Relaxed structures from a DFT study of the reaction AlCl3(g) → AlCl2* + Cl* (dissociative adsorption) at the two atoms of one dimer (bare Si and bare Si) on otherwise H-covered Si(001)-2×1

They can include metastable forms, forms that only their symmetry keeps from distorting, and reference structures, such as a clean host or a free molecule. Many lattices were held, and may come from another functional. Learned potentials proposed many of the starting structures, and made any amorphous part.

A slab (1 Al, 3 Cl, 46 H and 112 Si atoms), relaxed in r2SCAN+rVV10 with the first 64 atoms held:
162
Lattice="15.3748 0 0 0 15.3748 0 0 0 25" pbc="T T F"
H 1.922 0.789 6
H 5.766 0.789 6
H 9.609 0.789 6
H 13.453 0.789 6
H 1.922 3.055 6
H 5.766 3.055 6
H 9.609 3.055 6
H 13.453 3.055 6
H 1.922 4.633 6
H 5.766 4.633 6
H 9.609 4.633 6
H 13.453 4.633 6
H 1.922 6.899 6
H 5.766 6.899 6
H 9.609 6.899 6
H 13.453 6.899 6
H 1.922 8.476 6
H 5.766 8.476 6
H 9.609 8.476 6
H 13.453 8.476 6
H 1.922 10.742 6
H 5.766 10.742 6
H 9.609 10.742 6
H 13.453 10.742 6
H 1.922 12.32 6
H 5.766 12.32 6
H 9.609 12.32 6
H 13.453 12.32 6
H 1.922 14.586 6
H 5.766 14.586 6
H 9.609 14.586 6
H 13.453 14.586 6
Si 1.922 1.922 6.968
Si 5.766 1.922 6.968
Si 9.609 1.922 6.968
Si 13.453 1.922 6.968
Si 1.922 5.766 6.968
Si 5.766 5.766 6.968
Si 9.609 5.766 6.968
Si 13.453 5.766 6.968
Si 1.922 9.609 6.968
Si 5.766 9.609 6.968
Si 9.609 9.609 6.968
Si 13.453 9.609 6.968
Si 1.922 13.453 6.968
Si 5.766 13.453 6.968
Si 9.609 13.453 6.968
Si 13.453 13.453 6.968
Si 0 1.922 8.327
Si 3.844 1.922 8.327
Si 7.687 1.922 8.327
Si 11.531 1.922 8.327
Si 0 5.766 8.327
Si 3.844 5.766 8.327
Si 7.687 5.766 8.327
Si 11.531 5.766 8.327
Si 0 9.609 8.327
Si 3.844 9.609 8.327
Si 7.687 9.609 8.327
Si 11.531 9.609 8.327
Si 0 13.453 8.327
Si 3.844 13.453 8.327
Si 7.687 13.453 8.327
Si 11.531 13.453 8.327
Si 3.877 0 9.684
Si 7.652 0 9.681
Si 11.563 0 9.682
Si 15.344 0 9.681
Si 3.873 3.843 9.68
Si 7.652 3.844 9.68
Si 11.564 3.844 9.681
Si 15.341 3.844 9.682
Si 3.876 7.687 9.683
Si 7.659 7.687 9.686
Si 11.565 7.687 9.685
Si 15.341 7.687 9.683
Si 3.873 11.532 9.68
Si 7.652 11.531 9.68
Si 11.564 11.531 9.681
Si 15.341 11.531 9.682
Si 9.607 3.84 10.949
Si 9.607 11.535 10.949
Si 1.922 -0.001 10.955
Si 9.605 0 10.951
Si 1.92 3.843 10.954
Si 1.921 7.687 10.955
Si 9.613 7.687 10.964
Si 1.92 11.532 10.954
Si 5.767 0 11.127
Si 13.455 0 11.118
Si 5.761 3.837 11.118
Si 13.453 3.843 11.122
Si 5.767 7.687 11.122
Si 13.453 7.687 11.127
Si 5.761 11.537 11.117
Si 13.452 11.531 11.122
Si 1.921 1.921 12.269
Si 9.605 1.921 12.264
Si 1.92 5.765 12.267
Si 9.624 5.758 12.273
Si 1.92 9.61 12.267
Si 9.625 9.617 12.272
Si 1.921 13.453 12.269
Si 9.606 13.454 12.264
Si 5.766 1.923 12.529
Si 13.454 1.92 12.519
Si 5.751 5.759 12.515
Si 13.455 5.762 12.526
Si 5.751 9.616 12.514
Si 13.455 9.612 12.526
Si 5.766 13.452 12.529
Si 13.454 13.455 12.519
Si 11.42 1.918 13.748
Si 7.784 5.719 13.746
Si 7.785 9.656 13.744
Si 11.421 13.457 13.748
Si 0.109 1.921 13.761
Si 3.732 1.921 13.763
Si 7.8 1.923 13.766
Si 0.111 5.764 13.762
Si 3.728 5.763 13.764
Si 11.431 5.753 13.776
Si 0.111 9.61 13.762
Si 3.728 9.611 13.764
Si 11.431 9.62 13.776
Si 0.108 13.453 13.761
Si 3.732 13.452 13.763
Si 7.8 13.451 13.765
Si 8.498 7.688 14.789
Si 0.715 0 14.979
Si 3.123 0 14.98
Si 8.41 0 14.981
Si 10.817 0 14.972
Si 0.715 3.842 14.981
Si 3.122 3.842 14.982
Si 8.427 3.831 15.003
Si 10.834 3.826 14.991
Si 0.714 7.687 14.98
Si 3.121 7.687 14.979
Si 10.88 7.686 15.005
Si 0.715 11.532 14.981
Si 3.122 11.532 14.982
Si 8.426 11.543 15.001
Si 10.833 11.548 14.99
H 0.181 -0.001 16.372
H 3.657 0 16.374
H 7.877 -0.001 16.375
H 11.357 0.001 16.363
H 0.181 3.843 16.374
H 3.659 3.845 16.374
H 7.875 3.848 16.388
H 11.387 3.79 16.372
H 0.18 7.687 16.374
H 3.66 7.687 16.372
H 0.179 11.53 16.374
H 3.659 11.53 16.375
H 7.875 11.524 16.386
H 11.383 11.584 16.372
Cl 8.009 7.696 16.948
Al 10.396 7.683 17.402
Cl 10.622 5.881 18.464
Cl 10.668 9.474 18.468

A slab (1 Al, 3 Cl, 46 H and 112 Si atoms), relaxed in r2SCAN+rVV10 with the first 64 atoms held:
162
Lattice="15.3748 0 0 0 15.3748 0 0 0 25" pbc="T T F"
H 1.922 0.789 6
H 5.766 0.789 6
H 9.609 0.789 6
H 13.453 0.789 6
H 1.922 3.055 6
H 5.766 3.055 6
H 9.609 3.055 6
H 13.453 3.055 6
H 1.922 4.633 6
H 5.766 4.633 6
H 9.609 4.633 6
H 13.453 4.633 6
H 1.922 6.899 6
H 5.766 6.899 6
H 9.609 6.899 6
H 13.453 6.899 6
H 1.922 8.476 6
H 5.766 8.476 6
H 9.609 8.476 6
H 13.453 8.476 6
H 1.922 10.742 6
H 5.766 10.742 6
H 9.609 10.742 6
H 13.453 10.742 6
H 1.922 12.32 6
H 5.766 12.32 6
H 9.609 12.32 6
H 13.453 12.32 6
H 1.922 14.586 6
H 5.766 14.586 6
H 9.609 14.586 6
H 13.453 14.586 6
Si 1.922 1.922 6.968
Si 5.766 1.922 6.968
Si 9.609 1.922 6.968
Si 13.453 1.922 6.968
Si 1.922 5.766 6.968
Si 5.766 5.766 6.968
Si 9.609 5.766 6.968
Si 13.453 5.766 6.968
Si 1.922 9.609 6.968
Si 5.766 9.609 6.968
Si 9.609 9.609 6.968
Si 13.453 9.609 6.968
Si 1.922 13.453 6.968
Si 5.766 13.453 6.968
Si 9.609 13.453 6.968
Si 13.453 13.453 6.968
Si 0 1.922 8.327
Si 3.844 1.922 8.327
Si 7.687 1.922 8.327
Si 11.531 1.922 8.327
Si 0 5.766 8.327
Si 3.844 5.766 8.327
Si 7.687 5.766 8.327
Si 11.531 5.766 8.327
Si 0 9.609 8.327
Si 3.844 9.609 8.327
Si 7.687 9.609 8.327
Si 11.531 9.609 8.327
Si 0 13.453 8.327
Si 3.844 13.453 8.327
Si 7.687 13.453 8.327
Si 11.531 13.453 8.327
Si 3.876 0 9.683
Si 7.653 0 9.683
Si 11.563 0 9.683
Si 15.342 0 9.682
Si 3.875 3.843 9.681
Si 7.652 3.843 9.681
Si 11.563 3.844 9.682
Si 15.341 3.844 9.682
Si 3.875 7.687 9.682
Si 7.654 7.687 9.682
Si 11.566 7.687 9.681
Si 15.343 7.687 9.682
Si 3.874 11.531 9.682
Si 7.652 11.532 9.681
Si 11.564 11.531 9.682
Si 15.342 11.531 9.682
Si 9.607 11.535 10.95
Si 1.921 -0.001 10.955
Si 9.608 0 10.954
Si 1.921 3.843 10.954
Si 9.606 3.84 10.95
Si 1.922 7.688 10.956
Si 9.611 7.687 10.952
Si 1.921 11.53 10.956
Si 5.765 0 11.125
Si 13.453 -0.001 11.122
Si 5.763 3.84 11.121
Si 13.452 3.843 11.122
Si 5.765 7.687 11.121
Si 13.454 7.688 11.122
Si 5.763 11.533 11.12
Si 13.454 11.532 11.122
Si 1.921 1.921 12.269
Si 9.605 1.921 12.268
Si 1.924 5.764 12.268
Si 9.609 5.763 12.263
Si 1.921 9.609 12.273
Si 9.614 9.612 12.26
Si 1.92 13.452 12.269
Si 9.608 13.453 12.269
Si 5.764 1.922 12.527
Si 13.452 1.921 12.523
Si 5.759 5.763 12.519
Si 13.457 5.766 12.523
Si 5.759 9.61 12.518
Si 13.461 9.61 12.523
Si 5.763 13.452 12.525
Si 13.453 13.453 12.525
Si 7.795 9.623 13.745
Si 11.426 9.621 13.75
Si 0.108 1.921 13.762
Si 3.731 1.922 13.763
Si 7.796 1.924 13.765
Si 11.419 1.922 13.757
Si 7.793 5.747 13.752
Si 0.113 5.765 13.761
Si 3.733 5.764 13.764
Si 11.421 5.757 13.754
Si 0.111 9.608 13.77
Si 3.733 9.61 13.766
Si 0.109 13.45 13.764
Si 3.731 13.452 13.763
Si 7.796 13.452 13.762
Si 11.42 13.454 13.761
Si 8.409 7.685 14.932
Si 0.715 -0.001 14.98
Si 3.123 -0.001 14.98
Si 8.405 0 14.98
Si 10.812 0.002 14.979
Si 0.716 3.842 14.98
Si 3.124 3.843 14.982
Si 8.409 3.841 14.991
Si 10.816 3.84 14.983
Si 0.724 7.684 14.982
Si 3.131 7.686 14.982
Si 10.82 7.697 14.964
Si 0.715 11.53 14.987
Si 3.124 11.532 14.983
Si 8.406 11.531 14.981
Si 10.813 11.533 14.981
H 0.181 0 16.373
H 3.657 0 16.374
H 11.348 0.004 16.371
H 0.179 3.845 16.373
H 3.657 3.843 16.375
H 11.365 3.836 16.37
H 7.87 3.851 16.381
H 0.199 7.675 16.378
H 3.663 7.684 16.376
H 0.181 11.531 16.38
H 3.661 11.533 16.375
H 7.867 11.521 16.372
H 11.344 11.527 16.375
H 7.872 15.373 16.374
Cl 7.648 7.697 16.874
Al 11.648 7.664 17.223
Cl 13.085 9.057 17.832
Cl 11.058 6.21 18.596

A slab (1 Al, 3 Cl, 46 H and 112 Si atoms), relaxed in r2SCAN+rVV10 with the first 64 atoms held:
162
Lattice="15.3748 0 0 0 15.3748 0 0 0 25" pbc="T T F"
H 1.922 0.789 6
H 5.766 0.789 6
H 9.609 0.789 6
H 13.453 0.789 6
H 1.922 3.055 6
H 5.766 3.055 6
H 9.609 3.055 6
H 13.453 3.055 6
H 1.922 4.633 6
H 5.766 4.633 6
H 9.609 4.633 6
H 13.453 4.633 6
H 1.922 6.899 6
H 5.766 6.899 6
H 9.609 6.899 6
H 13.453 6.899 6
H 1.922 8.476 6
H 5.766 8.476 6
H 9.609 8.476 6
H 13.453 8.476 6
H 1.922 10.742 6
H 5.766 10.742 6
H 9.609 10.742 6
H 13.453 10.742 6
H 1.922 12.32 6
H 5.766 12.32 6
H 9.609 12.32 6
H 13.453 12.32 6
H 1.922 14.586 6
H 5.766 14.586 6
H 9.609 14.586 6
H 13.453 14.586 6
Si 1.922 1.922 6.968
Si 5.766 1.922 6.968
Si 9.609 1.922 6.968
Si 13.453 1.922 6.968
Si 1.922 5.766 6.968
Si 5.766 5.766 6.968
Si 9.609 5.766 6.968
Si 13.453 5.766 6.968
Si 1.922 9.609 6.968
Si 5.766 9.609 6.968
Si 9.609 9.609 6.968
Si 13.453 9.609 6.968
Si 1.922 13.453 6.968
Si 5.766 13.453 6.968
Si 9.609 13.453 6.968
Si 13.453 13.453 6.968
Si 0 1.922 8.327
Si 3.844 1.922 8.327
Si 7.687 1.922 8.327
Si 11.531 1.922 8.327
Si 0 5.766 8.327
Si 3.844 5.766 8.327
Si 7.687 5.766 8.327
Si 11.531 5.766 8.327
Si 0 9.609 8.327
Si 3.844 9.609 8.327
Si 7.687 9.609 8.327
Si 11.531 9.609 8.327
Si 0 13.453 8.327
Si 3.844 13.453 8.327
Si 7.687 13.453 8.327
Si 11.531 13.453 8.327
Si 3.878 0 9.684
Si 7.652 0 9.681
Si 11.563 0 9.682
Si 15.343 0 9.681
Si 3.873 3.842 9.68
Si 7.652 3.844 9.681
Si 11.564 3.843 9.681
Si 15.341 3.844 9.682
Si 3.876 7.687 9.683
Si 7.659 7.688 9.686
Si 11.565 7.687 9.685
Si 15.341 7.687 9.683
Si 3.872 11.532 9.68
Si 7.652 11.531 9.681
Si 11.564 11.531 9.681
Si 15.341 11.531 9.682
Si 9.608 3.84 10.949
Si 9.608 11.533 10.95
Si 1.922 0 10.954
Si 9.605 -0.001 10.95
Si 1.92 3.843 10.954
Si 1.922 7.687 10.955
Si 9.614 7.687 10.965
Si 1.92 11.531 10.954
Si 5.766 0 11.126
Si 13.455 0 11.119
Si 5.761 3.837 11.117
Si 13.453 3.844 11.122
Si 5.768 7.687 11.122
Si 13.453 7.687 11.127
Si 5.761 11.537 11.117
Si 13.452 11.531 11.123
Si 1.922 1.922 12.268
Si 9.607 1.92 12.264
Si 1.921 5.765 12.268
Si 9.625 5.758 12.273
Si 1.92 9.61 12.268
Si 9.626 9.616 12.274
Si 1.921 13.453 12.269
Si 9.606 13.453 12.264
Si 5.766 1.923 12.529
Si 13.454 1.92 12.519
Si 5.752 5.759 12.515
Si 13.455 5.763 12.527
Si 5.751 9.616 12.514
Si 13.454 9.611 12.528
Si 5.765 13.452 12.528
Si 13.454 13.454 12.519
Si 11.421 1.918 13.749
Si 7.784 5.718 13.745
Si 7.784 9.656 13.744
Si 11.42 13.456 13.749
Si 0.109 1.922 13.761
Si 3.732 1.922 13.763
Si 7.801 1.923 13.765
Si 0.111 5.765 13.763
Si 3.729 5.764 13.764
Si 11.431 5.755 13.779
Si 0.111 9.61 13.763
Si 3.728 9.612 13.764
Si 11.431 9.619 13.781
Si 0.109 13.453 13.76
Si 3.732 13.453 13.763
Si 7.8 13.451 13.765
Si 8.494 7.688 14.789
Si 0.714 0 14.979
Si 3.122 0 14.981
Si 8.41 -0.001 14.98
Si 10.818 0 14.972
Si 0.715 3.842 14.981
Si 3.122 3.842 14.983
Si 8.427 3.831 15.002
Si 10.834 3.826 14.991
Si 0.716 7.687 14.981
Si 3.123 7.688 14.98
Si 10.876 7.686 15.012
Si 0.714 11.532 14.981
Si 3.122 11.534 14.983
Si 8.426 11.543 15.002
Si 10.833 11.548 14.994
H 0.18 -0.001 16.372
H 3.656 -0.001 16.374
H 7.878 -0.001 16.374
H 11.357 0 16.363
H 0.182 3.843 16.374
H 3.659 3.845 16.375
H 7.876 3.848 16.387
H 11.386 3.79 16.373
H 0.182 7.687 16.374
H 3.66 7.688 16.373
H 0.18 11.532 16.374
H 3.658 11.532 16.375
H 7.873 11.525 16.387
H 11.383 11.584 16.376
Cl 7.994 7.692 16.944
Al 10.378 7.682 17.409
Cl 10.601 5.881 18.471
Cl 10.625 9.476 18.479
